Computed properties of SrAlGaS2Se2 (Ama2)

SrAlGaS2Se2 was built from SrGa2S2Se2 (Cccm; itself a constructed crystal) by replacing 50% of the Ga by Al in an ordered pattern.

How was it computed?
Structure relaxed by r2SCAN in our DFT code. Also run on that structure: the hybrid HSE06 (VASP). Relaxed separately: PBEsol (our DFT code).

Computing times, on virtual CPUs of a shared AMD EPYC server
Method | k-points | One run
r2SCAN (our DFT code) | 5×5×3 | 2.5 min on 1 CPU
PBEsol (our DFT code) | 5×5×3 | 83 s on 1 CPU
r2SCAN+D4 (our DFT code) | 5×5×3 | 2.1 min on 1 CPU
MVS (VASP) | 5×5×3 | not given
CAM-B3LYP (VASP) | 3×3×1 | not given
HSE06 (VASP) | 3×3×1 | not given
One run is the wall time to compute the 14-atom cell from scratch, at fixed geometry with those k-points, plus any analysis of its bands, orbitals and charges, which differs between methods.

The formation energy's elemental references include the S8 molecule.

Where are the atoms?
The crystal is orthorhombic (Ama2). Its primitive cell in POSCAR format:
SrAlGaS2Se2
1.0
3.0635 -5.375 0
3.0635 5.375 0
0 0 10.8421
S Ga Al Se Sr
4 2 2 4 2
Direct
0.144 0.3204 0
0.8644 0.6815 0
0.3204 0.144 0.5
0.6815 0.8644 0.5
0.744 0.267 0
0.267 0.744 0.5
0.2549 0.728 0
0.728 0.2549 0.5
0.9955 0.4996 0.3324
0.9955 0.4996 0.6676
0.4996 0.9955 0.1676
0.4996 0.9955 0.8324
0.0027 0.0027 0.25
0.0027 0.0027 0.75

What does the calculation predict?
Band gap (eV): r2SCAN gives 3.21, HSE06 gives 3.83, PBEsol gives 2.67
Formation energy (eV/atom): r2SCAN gives −1.449, PBEsol gives −1.245
Volume per atom (Å³): r2SCAN gives 25.50, PBEsol gives 24.52
Mean static permittivity: r2SCAN gives 8.9, PBEsol gives 9.7

In r2SCAN the gap is indirect; the valence edge is mainly Se p and S p. CAM-B3LYP typically makes a semiconductor's gap 2.5 eV too wide. The hybrid CAM-B3LYP in the program VASP disagrees on the band gap, giving 6.93 eV.

What is known of its stability?
At 0 K, r2SCAN finds no imaginary vibration at the zone centre.